Relaxed structures from a DFT study of As on Si's site at the C core of the basal 30° Shockley partial in SiC (P63mc)

They can include metastable forms and reference structures, such as a clean host or a free molecule. Learned potentials proposed many of the starting structures, and made any amorphous part.

The defect in the dipole's cell (AsC448Si447, charge +1), relaxed in r2SCAN:
896
Lattice="19.1785 -20.1684 -0.681 18.2296 20.1684 0.7312 0 0 12.3107" pbc="T T T"
Si 20.819 -2.199 0.133
C 15.394 -0.331 0.087
Si 11.878 0.266 0.054
C 17.27 -17.957 0.191
Si 20.831 -17.331 0.195
C 20.887 -15.442 0.249
C 20.897 -5.353 0.242
Si 19.107 -4.729 0.229
C 19.052 -2.834 0.159
C 24.432 -2.8 0.185
Si 15.495 -2.221 0.194
Si 26.209 -2.137 0.197
C 15.552 -15.434 0.285
Si 19.111 -14.808 0.26
C 19.141 -12.913 0.29
C 24.502 -12.927 0.314
Si 15.585 -12.289 0.325
Si 20.924 -12.288 0.291
C 15.593 -10.404 0.325
C 20.933 -10.398 0.302
Si 17.37 -9.772 0.302
Si 22.714 -9.761 0.324
C 17.363 -7.879 0.285
C 22.706 -7.861 0.317
Si 15.584 -7.262 0.299
Si 20.919 -7.243 0.284
C 15.563 -5.376 0.272
Si 13.785 -4.759 0.313
Si 24.473 -4.695 0.278
C 13.743 -2.864 0.277
Si 10.252 -2.328 0.344
C 13.806 -12.903 0.364
C 10.257 -10.39 0.427
C 26.288 -10.403 0.384
Si 12.037 -9.776 0.376
C 12.034 -7.893 0.357
Si 10.254 -7.29 0.418
Si 26.285 -7.21 0.392
C 10.25 -5.414 0.422
C 26.281 -5.299 0.359
Si 28.071 -9.766 0.451
C 28.067 -7.856 0.477
Si 8.48 -4.794 0.499
Si 29.894 -4.698 0.543
C 8.487 -2.91 0.539
C 31.673 -5.351 0.596
C 29.94 -2.801 0.603
Si 8.68 0.252 0.622
C 3.218 -2.845 0.665
Si 4.992 -2.227 0.653
Si 31.752 -2.191 0.69
C 5.075 -0.329 0.748
C 31.88 -0.297 0.836
Si 3.319 0.313 0.777
Si 35.419 0.321 0.837
Si 30.142 0.344 0.91
C 3.425 2.202 0.873
Si 7.048 2.792 0.941
C 8.85 2.114 0.993
C 30.202 2.243 1.025
Si 33.738 2.845 0.961
C 7.09 4.685 0.995
Si 5.301 5.341 0.965
Si 7.111 7.863 1.041
Si 28.48 2.971 1.142
Si 10.702 5.302 1.127
Si 32.017 5.374 1.069
C 10.69 7.212 1.124
C 28.491 4.828 1.163
Si 26.71 5.42 1.241
C 26.709 7.298 1.232
Si 12.474 7.855 1.206
Si 28.488 7.903 1.173
C 12.464 9.753 1.216
Si 24.926 10.397 1.228
C 24.928 12.281 1.223
Si 12.472 12.924 1.248
C 24.998 2.253 1.315
C 12.499 4.684 1.26
C 23.182 4.753 1.322
Si 16.08 5.35 1.328
Si 21.405 5.372 1.343
C 16.053 7.246 1.284
C 21.384 7.265 1.31
Si 17.829 7.876 1.304
Si 23.154 7.896 1.284
C 17.818 9.765 1.292
C 23.149 9.776 1.266
Si 14.249 10.39 1.262
Si 19.596 10.398 1.292
C 14.253 12.29 1.282
C 19.603 12.292 1.299
Si 17.826 12.914 1.308
Si 23.157 12.905 1.27
C 17.852 14.804 1.339
C 23.172 14.79 1.301
Si 16.079 15.438 1.338
Si 21.407 15.428 1.337
Si 25.074 0.353 1.437
C 14.342 2.189 1.424
C 19.706 2.216 1.428
Si 12.532 2.789 1.36
Si 17.92 2.837 1.427
Si 23.224 2.865 1.372
C 17.866 4.726 1.359
C 16.131 17.333 1.4
Si 17.919 17.963 1.417
C 23.342 -0.297 1.526
Si 19.808 0.32 1.535
C 18.002 19.859 1.495
C 18.059 -0.322 1.575
Si 14.458 0.298 1.602
C 19.931 -17.96 1.72
Si 18.164 -17.328 1.739
C 16.395 -2.847 1.733
C 21.73 -2.822 1.695
Si 18.153 -2.21 1.686
Si 23.502 -2.181 1.689
C 12.664 -0.353 1.695
C 18.215 -15.44 1.793
Si 16.445 -14.805 1.824
Si 21.79 -14.814 1.797
C 21.819 -12.916 1.828
Si 18.251 -12.29 1.834
C 18.26 -10.402 1.84
Si 20.039 -9.767 1.838
C 14.695 -7.881 1.847
C 20.031 -7.872 1.824
Si 18.249 -7.253 1.817
C 18.226 -5.365 1.78
C 23.582 -5.334 1.819
Si 16.444 -4.74 1.793
Si 21.783 -4.717 1.775
C 27.207 -2.721 1.816
Si 12.832 -2.237 1.809
C 16.471 -12.913 1.855
Si 12.924 -12.276 1.914
Si 23.605 -12.292 1.85
C 12.928 -10.398 1.907
C 23.61 -10.396 1.869
Si 14.703 -9.773 1.867
Si 25.393 -9.758 1.914
C 25.388 -7.848 1.92
Si 12.915 -7.269 1.884
Si 23.598 -7.229 1.861
C 12.895 -5.38 1.868
Si 11.117 -4.764 1.946
Si 27.191 -4.654 1.904
Si 9.364 -9.777 1.975
C 9.362 -7.899 1.962
Si 7.589 -7.281 2.023
Si 28.965 -7.223 2.034
C 7.597 -5.402 2.046
C 11.069 -2.833 1.952
C 28.975 -5.318 2.051
Si 5.836 -4.755 2.106
Si 7.662 -2.267 2.122
Si 29.051 -2.159 2.144
Si 32.58 -4.722 2.16
C 5.875 -2.858 2.164
C 32.632 -2.825 2.227
Si 2.344 -2.211 2.216
C 7.825 -0.372 2.197
Si 34.43 -2.201 2.266
C 2.42 -0.315 2.292
Si 0.664 0.319 2.315
Si 6.021 0.289 2.279
Si 27.635 0.55 2.348
C 34.521 -0.306 2.365
Si 32.761 0.329 2.402
C 6.126 2.174 2.444
Si 4.34 2.822 2.43
C 29.274 -0.293 2.455
C 32.845 2.219 2.495
C 4.394 4.713 2.487
Si 9.788 2.732 2.629
Si 31.092 2.861 2.566
C 9.792 4.646 2.627
C 31.125 4.751 2.614
Si 8.001 5.313 2.56
C 8.008 7.222 2.584
C 27.62 2.369 2.705
Si 29.37 5.418 2.694
C 29.377 7.296 2.703
Si 9.793 7.852 2.653
C 9.787 9.755 2.68
Si 11.57 10.394 2.746
Si 25.852 2.918 2.825
C 25.828 4.791 2.798
Si 13.399 5.332 2.801
Si 24.055 5.397 2.845
C 13.375 7.231 2.761
C 24.043 7.282 2.821
Si 15.156 7.867 2.811
Si 20.494 7.884 2.846
Si 25.818 7.902 2.777
C 15.144 9.759 2.807
C 20.485 9.77 2.83
C 25.815 9.777 2.759
Si 16.926 10.394 2.829
Si 22.261 10.4 2.81
C 11.569 12.3 2.772
C 16.931 12.291 2.842
C 22.267 12.29 2.811
Si 15.152 12.915 2.83
Si 20.494 12.913 2.839
C 11.609 2.135 2.898
C 22.356 2.23 2.93
C 15.192 4.713 2.868
C 20.527 4.736 2.894
Si 18.747 5.361 2.89
C 18.721 7.255 2.85
C 15.177 14.807 2.862
C 20.515 14.801 2.87
Si 18.747 15.434 2.888
C 18.794 17.329 2.945
C 26.054 -0.247 2.99
Si 22.447 0.335 3.046
C 17.039 2.205 2.976
Si 15.243 2.825 2.951
Si 20.578 2.848 2.953
C 15.405 -0.335 3.132
C 20.699 -0.311 3.093
Si 17.153 0.31 3.089
C 19.051 -2.834 3.239
Si 20.816 -2.199 3.213
C 17.269 -17.957 3.268
Si 20.833 -17.332 3.27
C 20.888 -15.443 3.326
Si 19.112 -14.809 3.337
C 15.564 -5.376 3.346
C 20.896 -5.353 3.321
Si 19.106 -4.729 3.308
C 13.744 -2.868 3.333
C 24.448 -2.787 3.261
Si 15.495 -2.224 3.259
Si 26.237 -2.117 3.28
Si 11.796 0.255 3.296
C 15.553 -15.434 3.362
C 13.807 -12.903 3.442
C 19.141 -12.914 3.368
C 24.5 -12.923 3.391
Si 15.585 -12.289 3.401
Si 20.925 -12.289 3.368
C 15.593 -10.404 3.4
C 20.932 -10.398 3.38
Si 17.37 -9.772 3.379
Si 22.714 -9.762 3.401
C 12.034 -7.893 3.434
C 17.363 -7.879 3.361
C 22.706 -7.862 3.395
Si 15.584 -7.263 3.376
Si 20.919 -7.244 3.362
C 26.283 -5.299 3.434
Si 13.786 -4.76 3.385
Si 24.479 -4.689 3.355
C 10.257 -10.389 3.505
C 26.288 -10.403 3.462
Si 12.037 -9.776 3.452
Si 28.071 -9.766 3.528
Si 10.254 -7.291 3.486
Si 26.285 -7.21 3.469
C 10.248 -5.417 3.493
C 28.067 -7.855 3.554
Si 8.477 -4.796 3.585
Si 29.893 -4.699 3.626
C 8.475 -2.919 3.647
Si 10.23 -2.32 3.598
C 31.672 -5.351 3.675
C 3.219 -2.845 3.737
C 29.935 -2.803 3.694
Si 4.995 -2.224 3.719
Si 31.747 -2.187 3.774
C 5.082 -0.328 3.791
Si 3.325 0.312 3.833
Si 8.597 0.262 3.841
C 31.86 -0.293 3.933
Si 35.421 0.321 3.915
C 3.428 2.201 3.947
Si 30.102 0.352 4.005
Si 7.035 2.806 4.023
Si 33.738 2.846 4.038
Si 5.298 5.346 4.042
C 8.812 2.137 4.088
C 30.205 2.241 4.109
C 7.082 4.695 4.075
Si 32.018 5.374 4.147
Si 7.11 7.863 4.118
C 10.219 -0.509 4.157
Si 28.474 2.928 4.229
C 28.486 4.803 4.245
Si 10.703 5.301 4.198
C 10.691 7.212 4.2
C 12.504 4.688 4.331
Si 26.712 5.415 4.319
C 26.71 7.295 4.309
Si 12.474 7.855 4.284
Si 28.487 7.905 4.251
C 12.465 9.753 4.294
C 23.149 9.776 4.343
Si 14.249 10.39 4.339
Si 24.926 10.397 4.305
C 24.928 12.281 4.3
Si 12.472 12.923 4.326
Si 23.157 12.906 4.345
C 24.998 2.262 4.39
Si 12.543 2.799 4.427
Si 23.225 2.866 4.447
C 17.865 4.725 4.437
C 23.182 4.754 4.399
Si 16.078 5.349 4.406
Si 21.405 5.373 4.42
C 16.052 7.245 4.362
C 21.384 7.265 4.387
Si 17.829 7.876 4.382
Si 23.154 7.896 4.361
C 17.817 9.765 4.37
Si 19.596 10.398 4.37
C 14.253 12.291 4.36
C 19.603 12.292 4.377
Si 17.826 12.914 4.386
C 17.852 14.804 4.417
C 23.173 14.791 4.374
Si 16.08 15.438 4.416
Si 21.407 15.429 4.412
Si 25.113 0.37 4.498
C 14.359 2.191 4.495
C 19.704 2.215 4.507
Si 17.918 2.835 4.506
C 16.132 17.333 4.477
Si 17.92 17.963 4.494
C 23.363 -0.288 4.587
Si 19.799 0.32 4.615
C 18.003 19.858 4.573
C 18.042 -0.32 4.655
Si 14.541 0.297 4.662
C 19.933 -17.961 4.797
Si 18.165 -17.329 4.816
C 16.384 -2.843 4.811
C 21.734 -2.82 4.77
Si 18.146 -2.209 4.765
Si 23.507 -2.173 4.762
C 12.85 -0.367 4.75
C 18.216 -15.44 4.871
Si 16.445 -14.805 4.902
Si 21.787 -14.809 4.875
C 16.471 -12.912 4.932
C 21.817 -12.914 4.906
Si 18.251 -12.289 4.912
Si 23.605 -12.292 4.928
C 18.26 -10.401 4.917
C 23.61 -10.396 4.947
Si 14.708 -9.778 4.945
Si 20.038 -9.767 4.916
C 14.706 -7.894 4.925
C 20.03 -7.872 4.902
Si 18.247 -7.253 4.894
Si 23.598 -7.229 4.937
C 12.929 -5.419 4.945
C 18.223 -5.364 4.858
C 23.583 -5.334 4.894
Si 16.439 -4.739 4.871
Si 21.785 -4.716 4.852
C 27.198 -2.731 4.897
Si 12.877 -2.263 4.881
Si 12.925 -12.275 4.991
C 12.929 -10.396 4.984
Si 25.393 -9.758 4.991
C 9.365 -7.891 5.041
C 25.389 -7.847 4.997
Si 12.932 -7.289 4.961
Si 11.157 -4.841 5.018
Si 27.188 -4.657 4.982
C 11.169 -3.01 5.021
Si 9.366 -9.773 5.053
Si 7.588 -7.282 5.101
Si 28.965 -7.224 5.112
C 7.589 -5.407 5.125
C 28.973 -5.322 5.13
Si 5.827 -4.76 5.183
Si 32.582 -4.723 5.236
C 5.843 -2.871 5.242
Si 7.6 -2.257 5.197
Si 29.022 -2.147 5.223
C 32.636 -2.828 5.303
Si 2.35 -2.211 5.292
Si 34.432 -2.201 5.342
C 7.612 -0.359 5.294
C 2.436 -0.314 5.367
C 34.527 -0.306 5.44
Si 0.671 0.318 5.392
Si 5.925 0.305 5.364
C 29.162 -0.262 5.516
Si 32.773 0.331 5.471
C 6.101 2.188 5.524
Si 4.33 2.834 5.508
C 32.849 2.221 5.573
Si 31.096 2.863 5.64
C 4.388 4.721 5.565
Si 8.002 5.314 5.635
Si 9.805 2.746 5.685
C 9.797 4.653 5.703
C 31.127 4.752 5.691
C 8.008 7.222 5.662
Si 9.793 7.852 5.73
C 27.591 2.373 5.778
Si 29.372 5.42 5.763
C 13.374 7.229 5.84
C 29.378 7.297 5.778
C 9.787 9.755 5.757
C 25.816 9.779 5.836
Si 11.57 10.394 5.823
C 11.569 12.3 5.85
C 10.249 -0.516 5.894
Si 25.837 2.929 5.9
C 15.19 4.713 5.949
C 25.822 4.798 5.877
Si 13.397 5.328 5.88
Si 24.051 5.4 5.923
C 18.721 7.255 5.928
C 24.042 7.285 5.898
Si 15.155 7.866 5.889
Si 20.494 7.884 5.924
Si 25.818 7.903 5.854
C 15.143 9.758 5.884
C 20.486 9.77 5.907
Si 16.925 10.394 5.907
Si 22.262 10.401 5.887
C 16.931 12.29 5.92
C 22.268 12.291 5.888
Si 15.152 12.915 5.908
Si 20.494 12.913 5.916
C 15.178 14.806 5.939
C 20.517 14.802 5.947
C 25.948 -0.285 6.046
C 11.639 2.154 5.957
C 22.36 2.23 6.007
Si 15.24 2.824 6.03
Si 20.58 2.847 6.03
C 20.529 4.736 5.971
Si 18.748 5.361 5.967
Si 18.748 15.435 5.965
C 18.797 17.331 6.023
Si 22.458 0.336 6.114
Si 27.59 0.554 6.141
C 17.036 2.206 6.058
C 15.396 -0.331 6.242
C 20.708 -0.311 6.166
Si 11.874 0.266 6.199
Si 17.149 0.311 6.187
C 17.269 -17.957 6.346
Si 20.83 -17.331 6.349
C 19.052 -2.834 6.314
C 24.432 -2.8 6.34
Si 15.495 -2.22 6.349
Si 20.819 -2.199 6.289
C 15.552 -15.434 6.441
C 20.887 -15.442 6.404
Si 19.111 -14.808 6.415
C 19.141 -12.913 6.446
Si 20.924 -12.288 6.446
C 17.363 -7.879 6.44
Si 20.919 -7.243 6.439
C 15.563 -5.376 6.427
C 20.897 -5.353 6.398
Si 19.107 -4.729 6.385
Si 24.473 -4.695 6.434
C 13.743 -2.863 6.432
Si 26.209 -2.137 6.352
C 13.806 -12.903 6.52
C 24.502 -12.926 6.469
Si 15.585 -12.289 6.48
C 15.593 -10.404 6.48
C 20.932 -10.398 6.458
C 26.288 -10.403 6.539
Si 12.037 -9.776 6.531
Si 17.37 -9.772 6.457
Si 22.714 -9.761 6.478
C 12.034 -7.893 6.512
C 22.706 -7.861 6.473
Si 15.584 -7.262 6.454
Si 26.285 -7.21 6.547
C 26.281 -5.299 6.514
Si 13.785 -4.758 6.467
Si 10.252 -2.321 6.49
C 10.257 -10.39 6.583
Si 28.071 -9.766 6.606
C 28.067 -7.856 6.632
Si 10.254 -7.29 6.572
C 10.25 -5.414 6.577
Si 8.48 -4.793 6.649
Si 29.894 -4.698 6.699
C 8.488 -2.909 6.688
Si 8.68 0.257 6.717
C 31.673 -5.351 6.752
C 3.217 -2.846 6.82
C 29.94 -2.801 6.759
Si 4.991 -2.227 6.802
Si 31.752 -2.191 6.845
C 5.068 -0.33 6.898
Si 3.315 0.313 6.928
C 31.88 -0.297 6.992
Si 35.419 0.321 6.992
C 3.423 2.202 7.027
Si 30.142 0.344 7.065
C 8.85 2.114 7.146
Si 7.047 2.792 7.088
Si 33.738 2.845 7.116
Si 5.3 5.342 7.118
C 30.202 2.243 7.18
C 7.09 4.685 7.151
Si 32.017 5.374 7.225
Si 7.111 7.864 7.195
Si 28.48 2.971 7.297
C 28.491 4.828 7.318
Si 10.702 5.304 7.275
C 10.69 7.213 7.279
Si 28.488 7.903 7.328
C 12.498 4.684 7.415
Si 26.71 5.42 7.396
C 16.053 7.246 7.439
C 26.708 7.298 7.387
Si 12.474 7.856 7.361
Si 23.154 7.896 7.44
C 12.465 9.754 7.371
C 17.818 9.765 7.448
C 23.149 9.776 7.421
Si 14.249 10.39 7.417
Si 19.596 10.398 7.448
Si 24.926 10.397 7.383
C 14.253 12.291 7.437
C 24.928 12.28 7.379
Si 12.472 12.924 7.403
Si 23.157 12.905 7.425
C 24.998 2.253 7.471
Si 12.532 2.789 7.506
Si 23.224 2.865 7.527
C 17.866 4.726 7.514
C 23.182 4.753 7.478
Si 16.08 5.351 7.483
Si 21.405 5.372 7.498
C 21.384 7.265 7.465
Si 17.829 7.876 7.46
C 19.603 12.292 7.455
Si 17.826 12.914 7.463
C 17.852 14.804 7.494
C 23.172 14.79 7.455
Si 16.079 15.438 7.494
Si 21.406 15.428 7.491
Si 25.074 0.353 7.592
C 14.342 2.189 7.578
C 19.706 2.216 7.584
Si 17.92 2.837 7.583
C 16.131 17.333 7.555
Si 17.919 17.963 7.572
C 18.002 19.859 7.65
C 18.06 -0.322 7.73
C 23.342 -0.297 7.682
Si 19.809 0.32 7.69
Si 18.153 -2.21 7.842
Si 23.502 -2.181 7.845
C 12.665 -0.353 7.848
Si 14.46 0.299 7.754
C 19.93 -17.959 7.875
Si 18.164 -17.328 7.894
C 18.215 -15.439 7.948
C 18.226 -5.365 7.936
Si 16.444 -4.74 7.948
Si 21.783 -4.717 7.931
C 16.395 -2.847 7.888
C 21.73 -2.822 7.85
Si 16.445 -14.805 7.979
Si 21.788 -14.812 7.952
C 16.471 -12.913 8.01
C 21.819 -12.915 7.983
Si 18.251 -12.289 7.99
Si 23.605 -12.29 8.005
C 18.26 -10.402 7.995
C 23.61 -10.396 8.024
Si 14.703 -9.773 8.022
Si 20.039 -9.767 7.993
C 14.695 -7.881 8.002
C 20.031 -7.872 7.98
Si 12.915 -7.269 8.039
Si 18.249 -7.253 7.972
Si 23.598 -7.229 8.016
C 12.896 -5.38 8.023
C 23.582 -5.334 7.975
C 27.207 -2.721 7.971
Si 12.835 -2.237 7.963
Si 12.924 -12.276 8.069
C 12.928 -10.397 8.062
Si 9.364 -9.777 8.13
Si 25.393 -9.758 8.069
C 9.362 -7.898 8.118
C 25.388 -7.848 8.075
Si 11.117 -4.766 8.097
Si 27.191 -4.654 8.059
C 11.069 -2.832 8.105
Si 7.589 -7.281 8.178
Si 28.965 -7.223 8.189
C 7.597 -5.399 8.201
C 28.975 -5.318 8.206
Si 5.833 -4.758 8.259
Si 32.58 -4.722 8.315
C 5.871 -2.859 8.317
Si 7.657 -2.293 8.263
Si 29.051 -2.159 8.299
C 7.799 -0.382 8.309
C 32.632 -2.825 8.383
Si 2.343 -2.211 8.37
Si 34.43 -2.201 8.421
C 2.419 -0.314 8.448
Si 5.987 0.295 8.422
C 34.521 -0.306 8.52
Si 0.662 0.319 8.471
Si 27.635 0.55 8.503
C 29.274 -0.293 8.61
Si 32.761 0.33 8.557
C 6.122 2.175 8.597
Si 4.333 2.825 8.582
C 4.393 4.714 8.642
C 32.845 2.219 8.651
Si 31.092 2.861 8.721
Si 7.999 5.317 8.711
C 8.008 7.223 8.739
Si 9.797 2.749 8.753
C 9.792 4.651 8.781
C 31.125 4.751 8.77
Si 29.37 5.418 8.85
Si 9.793 7.853 8.808
C 9.787 9.755 8.835
C 27.62 2.369 8.86
C 13.375 7.231 8.916
C 29.377 7.296 8.859
Si 25.818 7.902 8.932
C 25.815 9.778 8.914
Si 11.57 10.394 8.901
C 11.569 12.3 8.927
Si 25.852 2.918 8.98
C 15.192 4.713 9.023
C 20.527 4.736 9.049
C 25.828 4.792 8.953
Si 13.399 5.332 8.955
Si 18.747 5.361 9.046
Si 24.055 5.397 9
C 18.721 7.255 9.006
C 24.043 7.282 8.976
Si 15.156 7.867 8.966
Si 20.494 7.884 9.001
C 15.144 9.759 8.962
C 20.485 9.77 8.985
Si 16.926 10.394 8.984
Si 22.261 10.4 8.965
C 16.931 12.291 8.998
C 22.267 12.29 8.966
Si 15.152 12.915 8.986
Si 20.493 12.913 8.994
C 15.177 14.807 9.017
C 20.515 14.801 9.025
Si 18.746 15.434 9.043
C 26.054 -0.247 9.145
C 11.606 2.137 9.053
C 17.038 2.205 9.131
C 22.356 2.23 9.086
Si 15.243 2.825 9.106
Si 20.578 2.848 9.108
C 18.794 17.329 9.101
C 20.7 -0.311 9.248
Si 17.154 0.31 9.244
Si 22.447 0.335 9.202
C 15.404 -0.335 9.287
C 17.269 -17.957 9.424
Si 20.831 -17.331 9.426
C 19.051 -2.834 9.395
C 24.448 -2.787 9.417
Si 15.496 -2.224 9.414
Si 20.816 -2.199 9.369
Si 26.237 -2.117 9.436
Si 11.819 0.265 9.443
C 15.553 -15.434 9.518
C 20.888 -15.442 9.481
Si 19.111 -14.808 9.492
C 19.141 -12.914 9.523
C 24.499 -12.922 9.546
Si 20.924 -12.288 9.524
C 20.932 -10.398 9.535
Si 17.37 -9.772 9.534
C 17.363 -7.879 9.516
Si 15.585 -7.263 9.532
Si 20.919 -7.244 9.517
C 15.564 -5.376 9.502
C 20.896 -5.353 9.477
Si 13.786 -4.761 9.54
Si 19.106 -4.729 9.464
Si 24.479 -4.689 9.511
C 13.744 -2.868 9.488
C 13.807 -12.903 9.597
Si 15.585 -12.289 9.556
C 15.593 -10.404 9.555
C 26.288 -10.403 9.617
Si 12.037 -9.776 9.607
Si 22.713 -9.762 9.556
C 12.034 -7.892 9.589
C 22.706 -7.862 9.551
Si 10.254 -7.291 9.641
Si 26.285 -7.21 9.624
C 10.248 -5.414 9.648
C 26.283 -5.299 9.59
C 10.257 -10.389 9.661
Si 28.071 -9.766 9.684
C 28.067 -7.855 9.709
Si 8.476 -4.8 9.74
Si 10.238 -2.346 9.75
C 31.672 -5.351 9.83
Si 29.893 -4.699 9.781
C 8.474 -2.91 9.802
C 29.935 -2.803 9.849
C 3.219 -2.845 9.892
Si 4.993 -2.227 9.874
Si 31.747 -2.187 9.93
C 5.083 -0.328 9.946
Si 3.319 0.313 9.989
As 8.586 0.269 9.981
C 31.86 -0.293 10.088
Si 35.421 0.321 10.07
C 3.426 2.202 10.102
Si 30.102 0.352 10.16
C 8.809 2.183 10.234
Si 7.006 2.826 10.174
Si 33.738 2.846 10.193
C 7.081 4.701 10.229
Si 5.293 5.351 10.197
C 10.244 -0.521 10.347
C 30.205 2.241 10.265
Si 32.018 5.374 10.302
Si 7.11 7.864 10.273
Si 28.474 2.928 10.384
C 28.486 4.803 10.4
Si 10.704 5.303 10.353
C 10.691 7.212 10.356
Si 12.475 7.855 10.439
Si 28.487 7.906 10.406
C 12.465 9.753 10.449
C 24.998 2.262 10.545
C 12.504 4.689 10.486
Si 26.712 5.415 10.474
C 16.052 7.245 10.517
C 21.384 7.265 10.542
C 26.71 7.295 10.465
Si 17.829 7.876 10.538
Si 23.154 7.896 10.517
C 17.817 9.765 10.525
C 23.149 9.777 10.498
Si 14.249 10.39 10.495
Si 19.596 10.398 10.526
Si 24.926 10.398 10.46
C 14.253 12.291 10.515
C 19.603 12.292 10.533
C 24.929 12.282 10.455
Si 12.472 12.923 10.481
Si 17.826 12.914 10.541
Si 23.157 12.905 10.501
C 23.172 14.791 10.529
Si 12.544 2.802 10.584
Si 23.225 2.866 10.602
C 17.864 4.725 10.592
C 23.182 4.754 10.555
Si 16.078 5.349 10.562
Si 21.405 5.373 10.575
C 17.852 14.804 10.572
Si 16.079 15.438 10.572
Si 21.406 15.428 10.567
C 16.132 17.333 10.632
Si 17.92 17.963 10.65
C 23.363 -0.288 10.742
Si 25.113 0.37 10.653
C 14.357 2.19 10.65
C 19.704 2.215 10.662
Si 17.917 2.835 10.661
C 18.003 19.858 10.729
C 18.042 -0.32 10.811
Si 14.542 0.297 10.818
Si 19.799 0.32 10.77
C 21.734 -2.82 10.925
Si 18.146 -2.21 10.92
Si 23.507 -2.173 10.917
C 12.845 -0.368 10.906
C 19.933 -17.961 10.952
Si 18.165 -17.329 10.972
C 18.216 -15.44 11.026
Si 21.786 -14.809 11.031
Si 18.247 -7.253 11.05
C 18.223 -5.364 11.014
C 23.583 -5.334 11.049
Si 16.439 -4.739 11.027
Si 21.785 -4.716 11.007
C 16.384 -2.843 10.967
Si 12.882 -2.267 11.038
Si 16.445 -14.805 11.057
C 16.471 -12.912 11.088
C 21.817 -12.913 11.061
Si 12.925 -12.275 11.146
Si 18.251 -12.289 11.067
Si 23.604 -12.291 11.085
C 12.929 -10.396 11.139
C 18.26 -10.402 11.073
C 23.61 -10.396 11.102
Si 14.708 -9.778 11.1
Si 20.038 -9.767 11.071
Si 25.393 -9.758 11.147
C 14.706 -7.894 11.08
C 20.03 -7.872 11.058
Si 12.932 -7.289 11.117
Si 23.598 -7.229 11.092
C 12.929 -5.419 11.1
Si 27.188 -4.657 11.137
C 27.198 -2.731 11.052
Si 9.366 -9.773 11.208
C 9.365 -7.89 11.196
C 25.389 -7.847 11.153
Si 11.157 -4.844 11.176
C 11.17 -3.009 11.179
Si 7.588 -7.282 11.257
Si 28.965 -7.224 11.267
C 7.589 -5.404 11.281
C 28.973 -5.322 11.285
Si 5.824 -4.764 11.339
Si 32.582 -4.723 11.392
C 5.839 -2.872 11.398
Si 7.596 -2.284 11.362
Si 2.35 -2.211 11.449
Si 29.022 -2.147 11.378
C 32.636 -2.828 11.458
Si 34.432 -2.201 11.498
C 7.605 -0.367 11.479
C 2.438 -0.314 11.525
Si 0.671 0.318 11.548
Si 5.905 0.312 11.526
C 34.527 -0.306 11.595
Si 32.773 0.331 11.626
C 29.162 -0.262 11.671
C 6.101 2.189 11.678
C 32.849 2.221 11.728
Si 4.325 2.836 11.665
C 4.388 4.721 11.72
Si 31.096 2.863 11.795
C 31.127 4.752 11.846
Si 8.001 5.316 11.794
C 8.008 7.222 11.818
C 27.591 2.373 11.934
Si 9.82 2.754 11.87
C 9.797 4.653 11.857
Si 29.372 5.42 11.919
C 29.378 7.297 11.933
Si 9.793 7.852 11.886
C 9.787 9.755 11.912
C 25.822 4.798 12.033
Si 13.397 5.329 12.037
C 13.374 7.229 11.995
Si 15.155 7.866 12.044
Si 25.818 7.903 12.009
C 15.143 9.758 12.04
C 25.816 9.78 11.991
Si 11.57 10.394 11.979
Si 22.262 10.401 12.042
C 11.569 12.3 12.005
C 22.268 12.291 12.044
C 10.247 -0.517 12.059
C 11.642 2.154 12.114
Si 25.837 2.929 12.055
C 15.19 4.712 12.104
C 20.528 4.736 12.126
Si 18.748 5.361 12.123
Si 24.051 5.4 12.078
C 18.721 7.255 12.083
C 24.042 7.285 12.054
Si 20.494 7.884 12.079
C 20.486 9.77 12.063
Si 16.925 10.394 12.062
C 16.931 12.29 12.075
Si 15.152 12.915 12.063
Si 20.494 12.913 12.072
C 15.178 14.806 12.095
C 20.517 14.802 12.103
Si 18.748 15.435 12.12
C 25.948 -0.285 12.202
C 17.035 2.206 12.213
C 22.36 2.23 12.163
Si 15.239 2.824 12.187
Si 20.58 2.847 12.185
C 18.797 17.331 12.178
C 20.708 -0.311 12.321
Si 17.148 0.311 12.342
Si 22.458 0.336 12.269
Si 27.59 0.554 12.296
